Relaxed crystal structures

Mg5(PO4)3F (P63/m), relaxed in r2SCAN:
{"group": "P6_3/m", "cell": {"a": 9.234, "c": 5.83}, "sites": [["Mg", "4f", "1/3", "2/3", 0.005], ["Mg", "6h", -0.0421, 0.2105, 0.25], ["P", "6h", 0.4009, 0.3787, 0.25], ["O", "6h", 0.1587, 0.6416, 0.25], ["O", "6h", 0.547, 0.1406, 0.25], ["O", "12i", 0.069, 0.3273, 0.5437], ["F", "2a", 0, 0, 0.25]]}

Ca5(AsO4)3F (P63/m), relaxed in r2SCAN:
{"group": "P6_3/m", "cell": {"a": 9.723, "c": 6.931}, "sites": [["Ca", "4f", "1/3", "2/3", 0.0021], ["Ca", "6h", -0.005, 0.2392, 0.25], ["As", "6h", 0.4001, 0.3721, 0.25], ["O", "6h", 0.1687, 0.673, 0.25], ["O", "6h", 0.5293, 0.1309, 0.25], ["O", "12i", 0.0897, 0.3391, 0.5573], ["F", "2a", 0, 0, 0.25]]}

Mg5(AsO4)3F (P63/m), relaxed in r2SCAN:
{"group": "P6_3/m", "cell": {"a": 9.698, "c": 5.817}, "sites": [["Mg", "4f", "1/3", "2/3", 0.0018], ["Mg", "6h", -0.0458, 0.1928, 0.25], ["As", "6h", 0.3963, 0.3778, 0.25], ["O", "6h", 0.167, 0.6388, 0.25], ["O", "6h", 0.5539, 0.1493, 0.25], ["O", "12i", 0.0697, 0.3146, 0.5311], ["F", "2a", 0, 0, 0.25]]}
